Relaxed surfaces of NaAlSe2 (I-42d)

Miller indices refer to the conventional cell with roughly a = 6.6 Å, c = 9.7 Å. A slab's termination, or an adsorbate's site, needn't be the most stable one. Unless it was free, the lattice is the bulk crystal's, which may come from another functional.

A (101) slab (6 Al, 6 Na and 12 Se atoms), relaxed in r2SCAN with the first 10 atoms held:
24
Lattice="6.5986 0 0 -3.2993 5.8308 0 0 0 30.1272" pbc="T T F"
Se 1.65 4.251 11.836
Na 3.299 2.097 12.851
Se 1.244 0.173 13.531
Na 0 4.079 14.211
Se 4.949 1.925 15.225
Al 0 0.23 15.571
Se 2.055 4.137 16.251
Al 3.299 2.212 16.931
Se 1.65 0.517 17.277
Na 0 4.194 18.291
Se 1.019 3.886 7.898
Na 6.012 0.486 8.078
Na 2.928 2.545 9.382
Se -1.649 5.712 9.807
Al 0.053 4.008 9.99
Se 5.377 2.053 10.755
Al 0.002 0.12 11.505
Se 4.522 2.273 18.984
Na -0.054 0.379 19.72
Se 1.714 3.949 20.742
Al 3.319 2.146 21.069
Se 1.948 0.305 21.725
Al -0.356 4.051 21.791
Se 5.046 2.31 22.689

A (110) slab (6 Al, 6 Na and 12 Se atoms), relaxed in r2SCAN:
24
Lattice="6.6995 0 0 -0.2003 6.6965 0 0 0 27.0586" pbc="T T F"
Se 0.259 5.739 7.216
Na 3.281 5.829 7.432
Se 4.266 2.789 7.948
Al 6.355 3.839 8.245
Na 0.143 0.059 9.92
Se 0.943 2.788 9.9
Al 3.274 3.353 10.053
Se 3.916 5.645 10.323
Se 3.953 2.297 12.076
Al 3.241 6.689 12.373
Na 6.522 3.452 12.468
Se 0.948 6.073 12.633
Se 4.298 6.073 14.425
Na 3.172 3.452 14.591
Al -0.109 6.689 14.686
Se 0.603 2.297 14.983
Se 0.567 5.645 16.735
Al -0.076 3.353 17.006
Na 3.492 0.059 17.138
Se 4.292 2.788 17.159
Al 3.005 3.839 18.813
Se 0.916 2.789 19.111
Na -0.069 5.829 19.627
Se 3.609 5.739 19.843

A (101) slab (12 Al, 12 Na and 24 Se atoms), relaxed in r2SCAN:
48
Lattice="6.5986 0 0 0 11.6615 0 0 0 31.1418" pbc="T T F"
Se 4.206 9.925 7.3
Na 3.97 1.017 7.832
Na 0.095 9.17 8.265
Se 4.92 5.865 8.949
Se 1.568 11.647 9.168
Al 3.325 9.947 9.412
Al 6.088 4.254 10.104
Se 5.158 2.133 10.314
Se 2.01 8.092 10.263
Al 3.216 6.119 10.609
Al 0.015 0.257 10.917
Se 1.632 4.312 10.982
Se 4.963 10.217 11.212
Na 6.477 7.971 12.146
Na 3.283 2.424 12.482
Se 4.519 5.827 12.648
Se 1.296 0.384 12.944
Na 3.294 10.033 13.507
Na 0.085 4.165 13.617
Se 1.726 7.738 14.415
Se 5.071 2.007 14.75
Al 3.367 6.035 14.755
Al 0.095 0.265 14.986
Se 2.147 4.137 15.571
Se 5.442 9.967 15.571
Al 0.095 8.008 16.156
Al 3.367 2.238 16.387
Se 5.071 6.267 16.392
Se 1.726 0.535 16.727
Na 0.085 4.108 17.525
Na 3.294 9.901 17.635
Se 1.296 7.889 18.198
Se 4.519 2.446 18.494
Na 3.283 5.849 18.66
Na 6.477 0.302 18.995
Se 4.963 9.717 19.93
Se 1.632 3.961 20.16
Al 0.015 8.016 20.225
Al 3.216 2.154 20.533
Se 5.158 6.14 20.828
Se 2.01 0.181 20.879
Al 6.088 4.019 21.037
Al 3.325 9.988 21.729
Se 1.568 8.288 21.974
Se 4.92 2.408 22.193
Na 0.095 10.764 22.876
Na 3.97 7.256 23.309
Se 4.206 10.01 23.841

A (102) slab (12 Al, 12 Na and 24 Se atoms), relaxed in r2SCAN with the first 16 atoms held:
48
Lattice="6.5986 0 0 0 16.3283 0 0 0 25.012" pbc="T T F"
Se 4.949 13.364 11.296
Se 5.355 0.79 11.535
Al 0 2.831 11.535
Na 0 6.913 11.535
Se 4.543 8.954 11.535
Na 0 10.995 11.535
Al 0 15.077 11.535
Se 4.949 4.544 11.774
Se 1.65 2.533 13.238
Na 3.299 0.164 13.477
Al 3.299 4.246 13.477
Se 2.055 6.288 13.477
Al 3.299 8.329 13.477
Na 3.299 12.411 13.477
Se 1.244 14.452 13.477
Se 1.65 10.042 13.716
Se 4.817 2.445 7.121
Se 4.332 14.498 7.542
Na 6.384 0.135 7.703
Se 5.216 6.143 7.709
Se 4.994 10.021 7.917
Al 6.042 3.97 8.175
Na 6.396 12.743 8.261
Al 6.223 8.128 8.357
Na 3.469 1.065 9.185
Se 1.712 7.92 9.318
Al 3.379 13.768 9.488
Se 1.251 3.435 9.572
Al 3.315 9.735 9.613
Na 3.195 5.527 9.707
Se 2.077 11.72 9.692
Se 1.566 15.355 9.791
Se 4.865 8.051 15.221
Na 6.495 1.551 15.305
Se 5.376 11.686 15.32
Se 4.55 3.642 15.44
Al 0.016 13.671 15.399
Al 0.079 9.637 15.524
Se 5.011 15.485 15.694
Na 0.169 6.013 15.827
Al 2.924 15.278 16.655
Al 2.742 3.108 16.837
Na 3.096 10.663 16.751
Se 1.694 13.384 17.095
Se 1.917 0.934 17.303
Na 3.085 6.942 17.309
Se 1.033 8.907 17.47
Se 1.517 4.633 17.891

A (211) slab (8 Al, 8 Na and 16 Se atoms), relaxed in r2SCAN with the first 13 atoms held:
32
Lattice="6.6995 0 0 -3.0492 11.0755 0 0 0 25.9252" pbc="T T F"
Na 0.2 6.073 10.936
Se -2.387 10.918 10.931
Se 4.213 7.14 11.116
Al 0.1 2.054 11.642
Se 4.512 2.747 11.647
Al 3.65 9.11 12.347
Se 1.363 9.561 12.873
Na 3.55 5.09 13.052
Na 3.45 1.071 13.757
Se 0.863 5.915 13.752
Se 0.763 2.138 13.937
Al 0.3 8.127 14.463
Se -1.987 8.82 14.468
Na 0.218 5.058 7.673
Se 4.027 4.812 8.035
Se 3.854 1.032 8.065
Na 0.059 0.944 8.334
Se 1.114 7.577 8.599
Al 3.059 6.596 9.17
Al 3.504 2.842 9.429
Se 1.166 3.416 9.96
Na 0.513 10.13 10.08
Al 0.158 4.127 15.181
Se 4.548 4.709 15.718
Na 0.049 0.16 16.008
Se 4.067 0.946 16.615
Al 3.151 3.082 16.622
Se 1.006 8.196 16.741
Na 3.979 7.599 17.085
Se 1.081 3.723 17.342
Al -0.182 10.096 17.397
Se -2.124 10.098 18.46
